Relaxed surfaces of YHoLi2Te4 (P-3m1)

Miller indices refer to the conventional cell with roughly a = 4.3 Å, c = 14.2 Å. A slab's termination, or an adsorbate's site, needn't be the most stable one. Unless it was free, the lattice is the bulk crystal's, which may come from another functional.

A (0001) slab (2 Ho, 4 Li, 8 Te and 2 Y atoms), relaxed in r2SCAN+rVV10 with the first 6 atoms held:
16
Lattice="4.2706 0 0 0 7.3969 0 0 0 29.5473" pbc="T T F"
Te 0 2.466 13.015
Te 2.135 6.164 13.015
Li 0 0 14.75
Li 2.135 3.698 14.75
Te 2.135 1.233 16.481
Te 0 4.931 16.481
Li 0 7.375 8.149
Te 2.135 1.218 9.377
Te 0 4.956 9.409
Ho 2.135 3.721 11.144
Ho 0 7.38 11.275
Y 2.135 3.714 18.252
Y 0 7.375 18.378
Te 2.135 6.141 20.139
Te 0 2.479 20.174
Li 2.135 3.723 21.395

A (01-14) slab (4 Ho, 8 Li, 16 Te and 4 Y atoms), relaxed in r2SCAN+rVV10:
32
Lattice="4.2706 0 0 0 20.5111 0 0 0 23.9604" pbc="T T F"
Te 2.135 2.107 7.672
Te 2.135 12.372 7.709
Y 0 0.018 8.264
Ho 0 10.307 8.311
Te 2.135 8.168 8.388
Te 2.135 18.368 8.372
Li 2.135 5.373 8.466
Li 2.135 15.566 8.454
Te 0 4.814 10.257
Te 0 15.045 10.269
Li 0 7.775 10.516
Li 0 18.006 10.499
Y 2.135 2.614 10.662
Ho 2.135 12.874 10.68
Te 0 0.485 11.219
Te 0 10.768 11.236
Te 2.135 7.518 12.741
Te 2.135 17.746 12.725
Y 0 5.389 13.299
Ho 0 15.64 13.28
Li 2.135 0.228 13.444
Li 2.135 10.508 13.461
Te 2.135 3.189 13.703
Te 2.135 13.469 13.691
Li 0 2.63 15.494
Li 0 12.948 15.507
Te 0 10.146 15.588
Ho 2.135 18.207 15.65
Te 0 20.346 15.572
Y 2.135 7.985 15.696
Te 0 5.896 16.288
Te 0 16.142 16.252

A (0001) slab (1 Ho, 2 Li, 4 Te and 1 Y atoms), relaxed in r2SCAN+rVV10 with the first 4 atoms held:
8
Lattice="4.2706 0 0 -2.1353 3.6985 0 0 0 27.8124" pbc="T T F"
Te 0 2.466 11.28
Li 0 0 13.015
Te 2.135 1.233 14.747
Y 0 0 16.579
Te 2.135 1.233 7.688
Ho 0 0 9.378
Te 0 2.466 18.592
Li 0 0 19.778

A (01-13) slab (8 Ho, 16 Li, 32 Te and 8 Y atoms), relaxed in r2SCAN+rVV10 with the first 22 atoms held:
64
Lattice="8.5413 0 0 -2.1353 18.0265 0 0 0 26.9995" pbc="T T F"
Te 2.135 13.547 11.462
Te 6.406 13.547 11.462
Li 0 2.809 12.028
Li 4.271 2.809 12.028
Te 0 10.056 12.624
Te 4.271 10.056 12.624
Ho 2.135 7.875 12.764
Ho 6.406 7.875 12.764
Te 0 5.694 12.903
Te 4.271 5.694 12.903
Li 0 12.941 13.5
Li 4.271 12.941 13.5
Te 2.135 2.203 14.065
Te 6.406 2.203 14.065
Y 0 0 14.221
Y 4.271 0 14.221
Te 0 15.824 14.377
Te 4.271 15.824 14.377
Li 2.135 5.085 14.943
Li 6.406 5.085 14.943
Te 2.135 12.333 15.539
Te 6.406 12.333 15.539
Te 0.006 11.532 8.311
Te 4.277 11.499 8.281
Te 0.006 15.788 8.252
Te 4.276 15.834 8.261
Li 0 8.904 8.502
Y 2.178 13.619 8.479
Y 6.375 13.62 8.479
Li 2.138 0.595 9.376
Li 6.405 0.605 9.39
Te 2.151 7.655 9.649
Te 6.392 7.655 9.651
Te 2.139 3.408 9.81
Te 6.404 3.411 9.809
Ho 0.001 5.498 9.992
Ho 4.271 5.5 9.969
Li 2.323 10.691 10.261
Li 6.226 10.691 10.266
Te -2.13 17.988 11.185
Te 2.131 17.987 11.186
Y 0 15.742 11.289
Y 4.271 15.752 11.312
Ho 0 10.143 15.669
Ho 4.271 10.154 15.692
Te 2.14 7.932 15.78
Te 6.402 7.931 15.78
Li 1.944 15.194 16.734
Li 6.595 15.194 16.733
Y 2.136 2.39 17.033
Y 6.405 2.388 17.01
Te 0.001 4.5 17.166
Te 4.268 4.503 17.165
Te 0.017 0.211 17.357
Te 4.254 0.211 17.358
Li 0.001 7.295 17.586
Li 4.27 7.306 17.603
Ho 2.098 12.262 18.486
Ho 6.441 12.262 18.486
Li 4.271 16.966 18.48
Te -0.001 10.067 18.7
Te 4.27 10.113 18.71
Te 4.27 14.329 18.677
Te -0.001 14.357 18.714

A (01-12) slab (8 Ho, 16 Li, 32 Te and 8 Y atoms), relaxed in r2SCAN+rVV10:
64
Lattice="8.5413 0 0 0 16.0176 0 0 0 28.4729" pbc="T T F"
Li 8.53 3.423 8.519
Li 6.419 11.391 8.518
Te 4.267 5.927 8.928
Te 8.537 6.009 8.905
Te 2.139 13.9 8.902
Te 6.41 13.98 8.877
Y 4.225 15.935 9.435
Te 2.154 2.144 9.525
Te 6.395 2.092 9.513
Ho 2.183 7.934 9.487
Te 0.01 10.085 9.548
Y 0.05 15.92 9.505
Ho 6.354 7.917 9.557
Te 4.254 10.139 9.559
Li 2.257 4.827 10.748
Li 6.262 4.774 10.715
Li 0.146 12.772 10.709
Li 4.148 12.825 10.741
Te 2.139 7.554 12.398
Te 0.006 15.514 12.431
Te 4.267 15.539 12.376
Te 6.4 7.528 12.454
Y 2.129 1.734 12.624
Y 6.414 1.725 12.597
Ho 4.277 9.749 12.637
Ho 8.533 9.739 12.61
Te 4.274 3.902 12.841
Te 8.538 3.909 12.82
Te 2.132 11.891 12.846
Te 6.409 11.898 12.828
Li -0.001 6.569 14.237
Li 2.136 14.572 14.235
Li 6.407 14.561 14.218
Li 4.27 6.581 14.255
Te 6.403 1.222 15.632
Te 4.267 9.243 15.645
Te 0.003 9.25 15.627
Te 2.138 1.214 15.653
Y 0.006 3.39 15.849
Ho 6.4 11.393 15.836
Y 4.263 3.399 15.876
Ho 2.143 11.403 15.863
Te 2.129 5.627 16.042
Te 4.277 13.613 16.019
Te 6.409 5.603 16.097
Te 8.537 13.588 16.075
Li 8.419 0.297 17.724
Li 6.528 8.317 17.732
Li 4.415 0.35 17.758
Li 1.99 8.37 17.764
Te 8.523 2.98 18.948
Te 6.423 11.003 18.914
Te 2.125 11.056 18.925
Ho 4.323 13.225 18.916
Te 4.282 3.031 18.96
Y 2.085 5.222 18.967
Y 6.451 5.206 19.037
Ho 8.494 13.208 18.986
Te 6.41 15.215 19.545
Te 4.266 7.162 19.596
Te 8.537 7.241 19.571
Te 2.14 15.133 19.568
Li 2.147 1.701 19.953
Li 4.258 9.75 19.954
